Relaxed crystal structures

PtS2Cl6 (P-1), relaxed in r2SCAN+D4:
{"group": "P-1", "cell": {"a": 4.952, "b": 6.044, "c": 8.015, "alpha": 101.78, "beta": 96.87, "gamma": 100.54}, "sites": [["Pt", "1a", 0, 0, 0], ["S", "2i", 0.2869, 0.2795, 0.2121], ["Cl", "2i", 0.0621, 0.5322, 0.2373], ["Cl", "2i", 0.2797, 0.19, 0.4422], ["Cl", "2i", 0.3208, 0.105, 0.8278]]}

PtS2 (C2/m), relaxed in r2SCAN+D4:
{"group": "C2/m", "cell": {"a": 7.567, "b": 3.485, "c": 4.329, "beta": 92.31}, "sites": [["Pt", "2a", 0, 0, 0], ["S", "4i", 0.4055, 0, 0.3091]]}

Pt3Sc2S6 (C2/m), relaxed in r2SCAN+D4:
{"group": "C2/m", "cell": {"a": 7.293, "b": 10.588, "c": 6.015, "beta": 111.62}, "sites": [["Pt", "2a", 0, 0, 0], ["Pt", "4g", 0, 0.3345, 0], ["Sc", "4h", 0, 0.3295, 0.5], ["S", "4i", 0.6324, 0, 0.2744], ["S", "8j", 0.1177, 0.1668, 0.2653]]}

PtS2 (P21/c), relaxed in r2SCAN+D4:
{"group": "P2_1/c", "cell": {"a": 4.106, "b": 5.419, "c": 11.033, "beta": 103.83}, "sites": [["Pt", "4e", -0.0151, 0.1764, 0.1289], ["S", "4e", 0.1746, 0.215, 0.9475], ["S", "4e", 0.1649, 0.5734, 0.19]]}

Li2PtS2 (C2/m), relaxed in r2SCAN+D4:
{"group": "C2/m", "cell": {"a": 8.864, "b": 3.548, "c": 5.379, "beta": 104.48}, "sites": [["Pt", "2a", 0, 0, 0], ["S", "4i", 0.6273, 0, 0.2558], ["Li", "4i", 0.3412, 0, 0.2662]]}
